Relaxed surfaces of Cu2ZnSiTe3S (Cm)

Miller indices refer to the conventional cell with roughly a = 8.2 Å, b = 8.3 Å, c = 7.1 Å, beta = 124.7°. A slab's termination, or an adsorbate's site, needn't be the most stable one. Unless it was free, the lattice is the bulk crystal's, which may come from another functional.

A (001) slab (6 Cu, 3 S, 3 Si, 9 Te and 3 Zn atoms), relaxed in r2SCAN with the first 14 atoms held:
24
Lattice="5.7937 0 0 -0.0611 5.7934 0 0 0 31.5433" pbc="T T F"
S 2.966 2.998 11.548
Te 5.678 5.738 11.69
Cu 4.235 1.665 12.891
Cu 1.62 4.252 12.891
Te 2.909 0.103 14.427
Te 0.072 2.91 14.427
Si 1.394 1.409 15.986
Zn 4.468 4.515 15.987
S 0.16 0.162 17.309
Te 2.871 2.902 17.452
Cu 4.608 1.416 18.652
Cu 1.367 4.622 18.652
Te 3.06 0.074 20.188
Te 0.042 3.06 20.188
Cu 4.396 1.334 8.308
Te 0.072 3.154 8.631
Te 2.671 5.48 8.62
Zn 1.542 1.538 10.172
Si 4.207 4.25 10.235
Zn 1.592 1.607 21.795
Si 4.308 4.357 21.755
S 2.938 3.248 23.018
Cu 4.339 1.688 23.357
Te 0.068 5.672 23.358

A (010) slab (6 Cu, 3 S, 3 Si, 9 Te and 3 Zn atoms), relaxed in r2SCAN:
24
Lattice="7.0079 0 0 -2.3674 6.7002 0 0 0 26.4876" pbc="T T F"
Te 2.567 0.756 6.948
Cu 0.481 0.43 8.13
Te 1.469 4.091 8.913
Si 1.211 6.653 9.028
S 5.68 0.747 9.229
Zn -0.768 2.994 9.611
Cu 6.975 0.015 10.945
Te 2.384 0.752 11.127
Cu 2.116 3.319 11.285
Te 4.609 4.153 11.257
Te 6.036 0.812 13.244
Si -1.012 3.377 13.244
S 1.1 4 13.244
Zn 1.185 6.42 13.244
Cu 2.116 3.319 15.202
Te 4.609 4.153 15.231
Te 2.384 0.752 15.361
Cu 6.975 0.015 15.542
Zn -0.768 2.994 16.876
S 5.68 0.747 17.259
Si 1.211 6.653 17.46
Te 1.469 4.091 17.575
Cu 0.481 0.43 18.358
Te 2.567 0.756 19.54

A (001) slab (6 Cu, 3 S, 3 Si, 9 Te and 3 Zn atoms), relaxed in r2SCAN with the first 12 atoms held:
24
Lattice="5.7937 0 0 -0.0611 5.7934 0 0 0 30.0077" pbc="T T F"
Cu 4.488 1.295 11.355
Cu 1.248 4.501 11.355
Te 5.716 2.939 12.891
Te 2.879 5.746 12.891
Si 4.2 4.245 14.45
Zn 1.542 1.558 14.451
S 2.966 2.998 15.773
Te 5.678 5.738 15.916
Cu 4.235 1.665 17.117
Cu 1.62 4.252 17.117
Te 2.909 0.103 18.652
Te 0.072 2.91 18.652
Te 5.738 2.739 7.129
Te 2.678 5.767 7.129
Zn 4.332 4.377 8.632
Si 1.287 1.3 8.677
S 0.043 0.043 10.018
Te 2.752 2.782 10.187
Si 1.601 1.618 20.254
Zn 4.377 4.423 20.335
S 0.227 0.229 21.252
Cu 4.534 1.629 21.963
Cu 1.581 4.551 21.963
Te 3.67 3.709 22.824

A (221) slab (10 Cu, 5 S, 5 Si, 15 Te and 5 Zn atoms), relaxed in r2SCAN with the first 8 atoms held:
40
Lattice="5.7937 0 0 0.2419 16.2551 0 0 0 22.7897" pbc="T T F"
Cu 4.73 15.343 11.237
Te 2.94 1.123 11.368
Si 4.262 3.287 11.404
Te 2.97 9.188 11.432
Te 2.993 13.444 11.443
S 3.027 5.105 11.453
Cu 4.296 6.997 11.456
Zn 4.59 11.268 11.553
Te 2.787 1.256 6.993
S 3.065 9.382 7.082
Te 2.687 5.533 7.156
Te 2.888 13.437 7.239
Cu 3.79 3.396 7.791
Cu 3.967 11.24 7.86
Zn 4.28 15.57 8.019
Si 3.666 7.645 8.081
Cu 1.943 9.234 9.069
Cu 1.499 0.923 9.188
Te 5.729 3.052 9.345
Te 0.227 11.261 9.301
Si 1.521 13.465 9.329
Te 5.784 7.421 9.375
Zn 1.585 5.05 9.512
S 0.356 15.317 9.455
Te 0.168 7.152 13.432
Si 1.361 9.399 13.448
Zn 1.417 1.236 13.498
Te 5.732 3.39 13.503
Cu 1.962 5.177 13.534
S 0.223 11.279 13.457
Te 5.98 15.245 13.504
Cu 1.642 13.091 13.629
Cu 4.226 11.327 14.768
Cu 3.744 2.969 15.019
Zn 3.844 7.007 14.993
Si 3.998 15.432 14.961
S 2.829 0.983 15.447
Te 2.77 9.386 15.525
Te 3.078 13.327 15.803
Te 2.693 5.001 15.987

A (11-1) slab (12 Cu, 6 S, 6 Si, 18 Te and 6 Zn atoms), relaxed in r2SCAN with the first 22 atoms held:
48
Lattice="7.0822 0 0 -2.3906 10.5952 0 0 0 29.7222" pbc="T T F"
Te 4.831 1.049 11.568
Te 0.094 6.346 11.568
Zn 0.254 1.469 12.284
Zn 2.599 6.766 12.284
S 3.699 4.721 12.961
S -1.037 10.019 12.961
Cu 5.861 5.236 13.464
Cu 1.124 10.534 13.464
Te 0.217 3.256 14.225
Te 2.563 8.554 14.225
Si 2.644 3.839 14.675
Si 4.99 9.136 14.675
Te 3.862 1.684 15.334
Te -0.875 6.982 15.334
Cu 6.166 2.308 16.316
Cu 1.429 7.606 16.316
Te 0.192 0.034 16.723
Te 2.538 5.331 16.723
Zn 2.697 0.453 17.438
Zn 5.043 5.751 17.438
S 6.143 3.706 18.115
S 1.407 9.003 18.115
S 1.201 5.564 7.752
S 5.983 0.12 7.924
Te 4.911 4.462 8.839
Cu 2.956 6.227 8.811
Te 0.152 9.427 8.8
Cu 0.871 0.703 8.903
Zn 5.835 2.133 8.908
Si 0.26 4.942 9.47
Si 2.434 9.974 9.59
Te 1.443 2.726 10.245
Te 3.833 7.963 10.312
Cu 3.884 3.427 11.011
Cu -0.862 8.707 11.049
Cu 1.26 4.084 18.59
Cu 3.515 9.679 18.693
Te 5.022 7.617 19.256
Te 2.687 2.141 19.487
Si 0.438 8.069 19.784
Si 5.182 2.798 19.89
Te 1.503 5.867 20.426
Te 6.112 0.623 20.723
Cu 3.972 6.105 20.942
Cu 1.507 0.441 20.955
Zn -0.762 6.457 21.779
Te 5.038 4.164 22.123
Te 0.233 9.066 22.076
